Relaxed structures: Pbam Y4C5(100) on Pm-3m Fe4N(100)

1 cell of Y4C5(100) on 3 of Fe4N(100), with [001] along [010]; the film is strained by +3.5% and −4.8% in the plane and +0.6% along its normal. The learned potential PET-MAD placed the film on the substrate, for up to three pairs of terminations. DFT then relaxed up to 6 Å on each side of the interface, with the rest of the substrate held and the rest of the film rigid, and the same atoms of each slab alone.

The interface (20 C, 48 Fe, 12 N and 16 Y atoms), relaxed in r2SCAN+rVV10:
96
Lattice="3.7894 0 0 0 11.3682 0 0 0 43.2" pbc="T T F"
Fe 1.895 0 7.502
Fe 0 1.895 7.502
N 1.895 1.895 7.502
Fe 1.895 3.789 7.502
Fe 0 5.684 7.502
N 1.895 5.684 7.502
Fe 1.895 7.579 7.502
Fe 0 9.473 7.502
N 1.895 9.473 7.502
Fe 0 0 9.397
Fe 1.895 1.895 9.397
Fe 0 3.789 9.397
Fe 1.895 5.684 9.397
Fe 0 7.579 9.397
Fe 1.895 9.473 9.397
Fe 1.895 0 11.292
Fe 0 1.895 11.292
N 1.895 1.895 11.292
Fe 1.895 3.789 11.292
Fe 0 5.684 11.292
N 1.895 5.684 11.292
Fe 1.895 7.579 11.292
Fe 0 9.473 11.292
N 1.895 9.473 11.292
Fe 0 0 13.186
Fe 1.895 1.895 13.186
Fe 0 3.789 13.186
Fe 1.895 5.684 13.186
Fe 0 7.579 13.186
Fe 1.895 9.473 13.186
Fe 1.895 0 15.081
Fe 0 1.895 15.081
N 1.895 1.895 15.081
Fe 1.895 3.789 15.081
Fe 0 5.684 15.081
N 1.895 5.684 15.081
Fe 1.895 7.579 15.081
Fe 0 9.473 15.081
N 1.895 9.473 15.081
Fe 0.016 7.508 16.925
Fe 1.946 9.471 16.945
Fe 0.055 0.018 17.015
Fe 1.928 1.866 17
Fe 0.015 3.787 16.964
Fe 1.896 5.683 16.983
Fe 1.931 3.81 18.712
Fe 0.095 9.355 18.712
Fe 1.94 7.522 18.794
N 1.99 9.427 18.818
N 1.934 1.885 18.921
Fe 0.005 5.629 18.929
N 1.9 5.663 18.914
Fe 2.024 11.342 18.902
Fe 0.041 1.892 18.989
Fe 0.224 10.945 20.413
Fe 0.049 7.558 20.627
Fe 1.8 2.505 20.695
Fe 2.054 9.247 20.772
Fe 1.849 5.8 20.938
Fe 3.711 4.052 21.039
C 1.793 4.159 22.059
Y 2.392 0.504 22.46
C 2.456 3.066 22.546
Y 0.476 9.129 23.321
C 0.513 0.425 24.041
Y 0.526 2.753 24.168
C 2.384 7.815 24.934
C 2.385 9.129 24.936
Y 2.401 0.022 25.616
Y 2.39 5.564 25.645
C 2.411 3.07 25.993
Y 0.497 8.303 26.6
C 2.417 2.139 26.936
C 0.5 5.91 27.242
C 2.396 9.943 27.768
Y 0.514 3.607 27.876
C 2.399 8.693 28.188
Y 2.395 6.477 28.888
Y 2.399 0.792 28.987
C 2.4 2.995 29.691
Y 0.504 9.399 29.874
C 2.399 4.273 30.015
C 0.503 0.308 30.572
C 2.406 7.761 31.174
Y 0.503 2.614 31.285
C 2.398 9.035 31.484
Y 2.396 11.264 32.222
Y 2.398 5.586 32.257
C 2.399 2.11 33.047
C 2.401 3.429 32.986
Y 0.506 8.367 33.225
C 0.505 6.017 34.002
C 2.404 9.771 34.211
Y 0.506 3.629 34.461
C 2.403 8.707 34.902
Y 2.398 6.401 35.473

The strained slab of Pbam Y4C5(100) alone (20 C and 16 Y atoms), relaxed in r2SCAN+rVV10:
36
Lattice="3.7894 0 0 0 11.3682 0 0 0 26.88" pbc="T T F"
Y 2.639 1.525 6.894
C 2.639 3.799 7.438
Y 0.744 10.124 7.897
C 2.639 4.854 8.15
C 0.744 1.095 8.359
Y 0.744 3.456 9.124
C 2.637 8.524 9.352
C 2.639 9.838 9.351
Y 2.639 0.662 10.102
Y 2.637 6.299 10.166
C 2.637 4.048 10.879
Y 0.743 9.031 11.071
C 2.643 2.801 11.285
C 0.742 6.722 11.822
C 2.639 10.663 12.236
Y 0.743 4.436 12.503
C 2.639 9.429 12.698
Y 2.636 7.214 13.398
Y 2.64 1.528 13.497
C 2.64 3.732 14.202
Y 0.744 10.136 14.384
C 2.639 5.01 14.525
C 0.744 1.045 15.082
C 2.647 8.498 15.685
Y 0.744 3.35 15.795
C 2.639 9.772 15.994
Y 2.636 0.632 16.732
Y 2.639 6.323 16.768
C 2.641 4.165 17.497
C 2.639 2.846 17.558
Y 0.747 9.103 17.735
C 0.745 6.753 18.512
C 2.644 10.507 18.721
Y 0.747 4.365 18.972
C 2.643 9.444 19.413
Y 2.638 7.137 19.983
